Relaxed crystal structures

Y16BiMo15O48 (P-1), relaxed in r2SCAN+U:
{"group": "P-1", "cell": {"a": 10.904, "b": 11.194, "c": 11.245, "alpha": 62.43, "beta": 61.13, "gamma": 61.04}, "sites": [["Y", "2i", 0.1369, 0.6576, 0.5887], ["Y", "2i", 0.1387, 0.1627, 0.0962], ["Y", "2i", 0.1406, 0.5841, 0.1546], ["Y", "2i", 0.1419, 0.0885, 0.6478], ["Y", "2i", 0.3618, 0.4113, 0.8423], ["Y", "2i", 0.3649, 0.9079, 0.341], ["Y", "2i", 0.3682, 0.3396, 0.4078], ["Y", "2i", 0.377, 0.834, 0.9005], ["Bi", "1a", 0, 0, 0], ["Mo", "1b", 0, 0, 0.5], ["Mo", "1c", 0, 0.5, 0], ["Mo", "1d", 0.5, 0, 0], ["Mo", "1e", 0.5, 0.5, 0], ["Mo", "1f", 0.5, 0, 0.5], ["Mo", "1g", 0, 0.5, 0.5], ["Mo", "1h", 0.5, 0.5, 0.5], ["Mo", "2i", 0.2495, 0.2497, 0.2515], ["Mo", "2i", 0.251, 0.2502, 0.748], ["Mo", "2i", 0.2507, 0.7471, 0.7463], ["Mo", "2i", 0.2543, 0.7471, 0.2491], ["O", "2i", 0.0538, 0.9061, 0.827], ["O", "2i", 0.0561, 0.3389, 0.9099], ["O", "2i", 0.0571, 0.4068, 0.3436], ["O", "2i", 0.059, 0.8413, 0.4062], ["O", "2i", 0.1228, 0.6205, 0.8106], ["O", "2i", 0.1246, 0.1221, 0.3164], ["O", "2i", 0.1318, 0.3091, 0.6141], ["O", "2i", 0.1515, 0.7943, 0.1097], ["O", "2i", 0.189, 0.3723, 0.0653], ["O", "2i", 0.1931, 0.8729, 0.5591], ["O", "2i", 0.1936, 0.5594, 0.3694], ["O", "2i", 0.2115, 0.0557, 0.8451], ["O", "2i", 0.308, 0.9391, 0.1332], ["O", "2i", 0.3087, 0.4388, 0.6311], ["O", "2i", 0.3116, 0.6162, 0.9327], ["O", "2i", 0.3127, 0.1247, 0.4339], ["O", "2i", 0.3701, 0.1887, 0.883], ["O", "2i", 0.372, 0.688, 0.3831], ["O", "2i", 0.3797, 0.3746, 0.1862], ["O", "2i", 0.3861, 0.8662, 0.6821], ["O", "2i", 0.4394, 0.094, 0.1567], ["O", "2i", 0.4435, 0.1577, 0.5928], ["O", "2i", 0.4445, 0.59, 0.6569], ["O", "2i", 0.447, 0.6568, 0.0914]]}

Y16TiMo15O48 (P-1), relaxed in r2SCAN+U:
{"group": "P-1", "cell": {"a": 10.849, "b": 11.137, "c": 11.165, "alpha": 62.65, "beta": 60.95, "gamma": 61}, "sites": [["Y", "2i", 0.1127, 0.1599, 0.593], ["Y", "2i", 0.1141, 0.6618, 0.0918], ["Y", "2i", 0.1148, 0.0876, 0.1565], ["Y", "2i", 0.1147, 0.5902, 0.6585], ["Y", "2i", 0.3842, 0.9093, 0.8409], ["Y", "2i", 0.3847, 0.3412, 0.9098], ["Y", "2i", 0.3853, 0.4087, 0.3413], ["Y", "2i", 0.3857, 0.8409, 0.4083], ["Ti", "1a", 0, 0, 0], ["Mo", "1b", 0, 0, 0.5], ["Mo", "1c", 0, 0.5, 0], ["Mo", "1d", 0.5, 0, 0], ["Mo", "1e", 0.5, 0.5, 0], ["Mo", "1f", 0.5, 0, 0.5], ["Mo", "1g", 0, 0.5, 0.5], ["Mo", "1h", 0.5, 0.5, 0.5], ["Mo", "2i", 0.2484, 0.7512, 0.751], ["Mo", "2i", 0.2494, 0.2496, 0.2504], ["Mo", "2i", 0.2497, 0.2489, 0.7505], ["Mo", "2i", 0.2504, 0.7497, 0.2497], ["O", "2i", 0.0562, 0.6898, 0.8835], ["O", "2i", 0.0572, 0.1888, 0.3827], ["O", "2i", 0.059, 0.3768, 0.6872], ["O", "2i", 0.0596, 0.8779, 0.184], ["O", "2i", 0.1217, 0.9385, 0.6317], ["O", "2i", 0.1227, 0.4387, 0.131], ["O", "2i", 0.1257, 0.1206, 0.9361], ["O", "2i", 0.1278, 0.6264, 0.437], ["O", "2i", 0.1872, 0.8489, 0.9075], ["O", "2i", 0.1934, 0.3423, 0.4077], ["O", "2i", 0.1934, 0.4073, 0.8426], ["O", "2i", 0.1936, 0.9078, 0.3421], ["O", "2i", 0.3051, 0.1575, 0.0922], ["O", "2i", 0.3063, 0.6575, 0.5934], ["O", "2i", 0.3069, 0.0929, 0.6564], ["O", "2i", 0.3072, 0.5921, 0.1573], ["O", "2i", 0.3748, 0.3703, 0.5632], ["O", "2i", 0.3746, 0.5634, 0.8712], ["O", "2i", 0.3747, 0.8712, 0.0623], ["O", "2i", 0.3757, 0.0618, 0.3705], ["O", "2i", 0.4407, 0.12, 0.8128], ["O", "2i", 0.4415, 0.3119, 0.1202], ["O", "2i", 0.4408, 0.8123, 0.6217], ["O", "2i", 0.442, 0.6216, 0.3121]]}

Y16Mo15PoO48 (P-1), relaxed in r2SCAN+U:
{"group": "P-1", "cell": {"a": 10.889, "b": 11.157, "c": 11.248, "alpha": 62.75, "beta": 61.21, "gamma": 61.03}, "sites": [["Y", "2i", 0.1006, 0.6661, 0.5943], ["Y", "2i", 0.1153, 0.1604, 0.0913], ["Y", "2i", 0.116, 0.5923, 0.1581], ["Y", "2i", 0.117, 0.0875, 0.6579], ["Y", "2i", 0.3774, 0.4116, 0.855], ["Y", "2i", 0.3822, 0.923, 0.3494], ["Y", "2i", 0.3832, 0.8408, 0.9083], ["Y", "2i", 0.3927, 0.3254, 0.3963], ["Mo", "1a", 0, 0, 0], ["Mo", "1b", 0, 0, 0.5], ["Mo", "1c", 0, 0.5, 0], ["Mo", "1d", 0.5, 0, 0], ["Mo", "1e", 0.5, 0.5, 0], ["Mo", "1f", 0.5, 0, 0.5], ["Mo", "1g", 0, 0.5, 0.5], ["Mo", "2i", 0.2439, 0.7512, 0.754], ["Mo", "2i", 0.2484, 0.2528, 0.2468], ["Mo", "2i", 0.2489, 0.25, 0.7479], ["Mo", "2i", 0.252, 0.7519, 0.2489], ["Po", "1h", 0.5, 0.5, 0.5], ["O", "2i", 0.0548, 0.8779, 0.6882], ["O", "2i", 0.0587, 0.1879, 0.8822], ["O", "2i", 0.06, 0.3701, 0.1834], ["O", "2i", 0.0596, 0.6896, 0.3855], ["O", "2i", 0.1123, 0.4411, 0.6396], ["O", "2i", 0.1237, 0.9388, 0.1302], ["O", "2i", 0.1274, 0.6241, 0.9409], ["O", "2i", 0.1297, 0.126, 0.4344], ["O", "2i", 0.1894, 0.4081, 0.3426], ["O", "2i", 0.1898, 0.9076, 0.845], ["O", "2i", 0.1942, 0.3416, 0.9067], ["O", "2i", 0.198, 0.8402, 0.4101], ["O", "2i", 0.2943, 0.5897, 0.6662], ["O", "2i", 0.3005, 0.1609, 0.5919], ["O", "2i", 0.3077, 0.0922, 0.1566], ["O", "2i", 0.3077, 0.6577, 0.094], ["O", "2i", 0.355, 0.8816, 0.5729], ["O", "2i", 0.3632, 0.3825, 0.0678], ["O", "2i", 0.3842, 0.0609, 0.8613], ["O", "2i", 0.3883, 0.5556, 0.3523], ["O", "2i", 0.4318, 0.6267, 0.8204], ["O", "2i", 0.4391, 0.1416, 0.3068], ["O", "2i", 0.4464, 0.3001, 0.6054], ["O", "2i", 0.4464, 0.8079, 0.1076]]}

Y16TiMo15O48 (P-1), relaxed in r2SCAN:
{"group": "P-1", "cell": {"a": 10.748, "b": 11.062, "c": 11.081, "alpha": 63.33, "beta": 61.03, "gamma": 61.06}, "sites": [["Y", "2i", 0.1121, 0.1619, 0.5904], ["Y", "2i", 0.1133, 0.6633, 0.0895], ["Y", "2i", 0.1137, 0.0865, 0.1591], ["Y", "2i", 0.1138, 0.5887, 0.6611], ["Y", "2i", 0.3851, 0.3394, 0.9122], ["Y", "2i", 0.3863, 0.4109, 0.3387], ["Y", "2i", 0.3859, 0.8392, 0.4108], ["Y", "2i", 0.386, 0.9111, 0.8381], ["Ti", "1a", 0, 0, 0], ["Mo", "1b", 0, 0, 0.5], ["Mo", "1c", 0, 0.5, 0], ["Mo", "1d", 0.5, 0, 0], ["Mo", "1e", 0.5, 0.5, 0], ["Mo", "1f", 0.5, 0, 0.5], ["Mo", "1g", 0, 0.5, 0.5], ["Mo", "1h", 0.5, 0.5, 0.5], ["Mo", "2i", 0.2485, 0.7514, 0.7507], ["Mo", "2i", 0.2497, 0.2492, 0.7502], ["Mo", "2i", 0.2496, 0.2497, 0.2503], ["Mo", "2i", 0.2502, 0.75, 0.2495], ["O", "2i", 0.0592, 0.1858, 0.3802], ["O", "2i", 0.0587, 0.6863, 0.8797], ["O", "2i", 0.0601, 0.3774, 0.685], ["O", "2i", 0.0599, 0.8786, 0.1823], ["O", "2i", 0.1256, 0.1233, 0.9348], ["O", "2i", 0.1263, 0.4358, 0.1286], ["O", "2i", 0.1261, 0.9356, 0.6285], ["O", "2i", 0.1284, 0.6269, 0.4346], ["O", "2i", 0.1859, 0.851, 0.907], ["O", "2i", 0.1932, 0.3432, 0.4069], ["O", "2i", 0.193, 0.4063, 0.8436], ["O", "2i", 0.1933, 0.9069, 0.3431], ["O", "2i", 0.3057, 0.1565, 0.0932], ["O", "2i", 0.3072, 0.0939, 0.6555], ["O", "2i", 0.3072, 0.5933, 0.1562], ["O", "2i", 0.307, 0.6565, 0.5945], ["O", "2i", 0.3714, 0.5665, 0.8731], ["O", "2i", 0.3733, 0.0648, 0.3718], ["O", "2i", 0.3733, 0.3712, 0.5653], ["O", "2i", 0.3737, 0.8713, 0.0645], ["O", "2i", 0.4393, 0.1203, 0.8152], ["O", "2i", 0.4393, 0.8152, 0.6236], ["O", "2i", 0.4398, 0.3149, 0.122], ["O", "2i", 0.4405, 0.622, 0.3145]]}

Y16VMo15O48 (P-1), relaxed in r2SCAN+U:
{"group": "P-1", "cell": {"a": 10.84, "b": 11.147, "c": 11.162, "alpha": 89.43, "beta": 60.97, "gamma": 60.91}, "sites": [["Y", "2i", 0.2036, 0.9106, 0.1561], ["Y", "2i", 0.2057, 0.4092, 0.659], ["Y", "2i", 0.2237, 0.6636, 0.9104], ["Y", "2i", 0.2269, 0.1585, 0.4079], ["Y", "2i", 0.2721, 0.8401, 0.5938], ["Y", "2i", 0.2738, 0.3408, 0.0908], ["Y", "2i", 0.2908, 0.0911, 0.842], ["Y", "2i", 0.2949, 0.5903, 0.3418], ["V", "1a", 0, 0, 0], ["Mo", "1b", 0, 0, 0.5], ["Mo", "1c", 0, 0.5, 0], ["Mo", "1d", 0.5, 0, 0], ["Mo", "1e", 0.5, 0.5, 0], ["Mo", "1f", 0.5, 0, 0.5], ["Mo", "1g", 0, 0.5, 0.5], ["Mo", "1h", 0.5, 0.5, 0.5], ["Mo", "2i", 0.0002, 0.2491, 0.2483], ["Mo", "2i", 0, 0.7511, 0.2498], ["Mo", "2i", 0.4979, 0.7513, 0.7509], ["Mo", "2i", 0.4994, 0.7503, 0.2503], ["O", "2i", 0.0354, 0.1514, 0.9061], ["O", "2i", 0.0361, 0.6575, 0.4072], ["O", "2i", 0.0574, 0.8842, 0.8214], ["O", "2i", 0.0613, 0.0611, 0.6308], ["O", "2i", 0.0614, 0.3785, 0.3124], ["O", "2i", 0.0616, 0.5628, 0.1299], ["O", "2i", 0.1003, 0.5934, 0.8437], ["O", "2i", 0.1007, 0.0922, 0.3415], ["O", "2i", 0.2447, 0.8779, 0.9369], ["O", "2i", 0.2462, 0.1285, 0.062], ["O", "2i", 0.2463, 0.3117, 0.88], ["O", "2i", 0.2456, 0.6286, 0.5639], ["O", "2i", 0.2461, 0.8113, 0.3824], ["O", "2i", 0.2533, 0.1879, 0.6206], ["O", "2i", 0.254, 0.6889, 0.1182], ["O", "2i", 0.2551, 0.3712, 0.4364], ["O", "2i", 0.4, 0.4068, 0.1572], ["O", "2i", 0.3999, 0.907, 0.6565], ["O", "2i", 0.4331, 0.6252, 0.6875], ["O", "2i", 0.4373, 0.1219, 0.1872], ["O", "2i", 0.4381, 0.9384, 0.3698], ["O", "2i", 0.4387, 0.4393, 0.8685], ["O", "2i", 0.4628, 0.8424, 0.0923], ["O", "2i", 0.4645, 0.342, 0.5921]]}

Y16WMo15O48 (P-1), relaxed in r2SCAN+U:
{"group": "P-1", "cell": {"a": 10.863, "b": 11.167, "c": 11.169, "alpha": 62.63, "beta": 60.93, "gamma": 60.94}, "sites": [["Y", "2i", 0.1142, 0.0919, 0.6591], ["Y", "2i", 0.1142, 0.6591, 0.5913], ["Y", "2i", 0.1151, 0.1586, 0.0905], ["Y", "2i", 0.1145, 0.5909, 0.1592], ["Y", "2i", 0.3852, 0.841, 0.9092], ["Y", "2i", 0.3854, 0.9089, 0.3411], ["Y", "2i", 0.3857, 0.341, 0.4087], ["Y", "2i", 0.3859, 0.4086, 0.8405], ["W", "1a", 0, 0, 0], ["Mo", "1b", 0, 0, 0.5], ["Mo", "1c", 0, 0.5, 0], ["Mo", "1d", 0.5, 0, 0], ["Mo", "1e", 0.5, 0.5, 0], ["Mo", "1f", 0.5, 0, 0.5], ["Mo", "1g", 0, 0.5, 0.5], ["Mo", "1h", 0.5, 0.5, 0.5], ["Mo", "2i", 0.2502, 0.2499, 0.2499], ["Mo", "2i", 0.2501, 0.2501, 0.7497], ["Mo", "2i", 0.2502, 0.7498, 0.2502], ["Mo", "2i", 0.2496, 0.7503, 0.7501], ["O", "2i", 0.058, 0.8796, 0.688], ["O", "2i", 0.0588, 0.1874, 0.8758], ["O", "2i", 0.0587, 0.3796, 0.1876], ["O", "2i", 0.059, 0.6873, 0.3799], ["O", "2i", 0.1225, 0.6313, 0.9382], ["O", "2i", 0.1249, 0.1291, 0.4377], ["O", "2i", 0.125, 0.4377, 0.6289], ["O", "2i", 0.1254, 0.937, 0.129], ["O", "2i", 0.1935, 0.3425, 0.9075], ["O", "2i", 0.1937, 0.4076, 0.3424], ["O", "2i", 0.1937, 0.8422, 0.4079], ["O", "2i", 0.1938, 0.9082, 0.8418], ["O", "2i", 0.3065, 0.0923, 0.1577], ["O", "2i", 0.3063, 0.5925, 0.6577], ["O", "2i", 0.3065, 0.6575, 0.0925], ["O", "2i", 0.3067, 0.1579, 0.5918], ["O", "2i", 0.3741, 0.0624, 0.8719], ["O", "2i", 0.3752, 0.371, 0.062], ["O", "2i", 0.3759, 0.5621, 0.3705], ["O", "2i", 0.3762, 0.8699, 0.5623], ["O", "2i", 0.4412, 0.621, 0.8125], ["O", "2i", 0.4418, 0.1202, 0.312], ["O", "2i", 0.4416, 0.3124, 0.6217], ["O", "2i", 0.4415, 0.8124, 0.121]]}

Y16Mo15SbO48 (P-1), relaxed in r2SCAN+U:
{"group": "P-1", "cell": {"a": 10.893, "b": 11.19, "c": 11.226, "alpha": 62.46, "beta": 61.07, "gamma": 60.99}, "sites": [["Y", "2i", 0.126, 0.6645, 0.5976], ["Y", "2i", 0.1327, 0.16, 0.0919], ["Y", "2i", 0.1351, 0.592, 0.159], ["Y", "2i", 0.1373, 0.0893, 0.658], ["Y", "2i", 0.3597, 0.4107, 0.849], ["Y", "2i", 0.3607, 0.9143, 0.3443], ["Y", "2i", 0.3619, 0.3382, 0.4052], ["Y", "2i", 0.3635, 0.8418, 0.9108], ["Mo", "1a", 0, 0, 0], ["Mo", "1b", 0, 0, 0.5], ["Mo", "1c", 0, 0.5, 0], ["Mo", "1d", 0.5, 0, 0], ["Mo", "1e", 0.5, 0.5, 0], ["Mo", "1f", 0.5, 0, 0.5], ["Mo", "1g", 0, 0.5, 0.5], ["Mo", "2i", 0.247, 0.752, 0.2508], ["Mo", "2i", 0.2493, 0.2495, 0.7515], ["Mo", "2i", 0.2503, 0.2503, 0.2488], ["Mo", "2i", 0.2495, 0.7523, 0.7528], ["Sb", "1h", 0.5, 0.5, 0.5], ["O", "2i", 0.0543, 0.8429, 0.4084], ["O", "2i", 0.0556, 0.9094, 0.843], ["O", "2i", 0.0567, 0.3424, 0.9072], ["O", "2i", 0.0593, 0.4065, 0.343], ["O", "2i", 0.117, 0.6304, 0.8166], ["O", "2i", 0.1209, 0.1249, 0.3134], ["O", "2i", 0.1269, 0.8122, 0.1185], ["O", "2i", 0.1291, 0.3115, 0.6176], ["O", "2i", 0.1886, 0.3744, 0.0648], ["O", "2i", 0.1892, 0.8809, 0.566], ["O", "2i", 0.1914, 0.0613, 0.8695], ["O", "2i", 0.1918, 0.5612, 0.3674], ["O", "2i", 0.2942, 0.4428, 0.6479], ["O", "2i", 0.3073, 0.6285, 0.9403], ["O", "2i", 0.3069, 0.9399, 0.1308], ["O", "2i", 0.3103, 0.128, 0.4354], ["O", "2i", 0.3557, 0.7004, 0.3881], ["O", "2i", 0.3699, 0.19, 0.884], ["O", "2i", 0.3753, 0.3781, 0.1847], ["O", "2i", 0.3765, 0.8796, 0.689], ["O", "2i", 0.4419, 0.6583, 0.0936], ["O", "2i", 0.443, 0.0931, 0.1566], ["O", "2i", 0.4439, 0.1601, 0.5907], ["O", "2i", 0.4456, 0.5935, 0.6694]]}
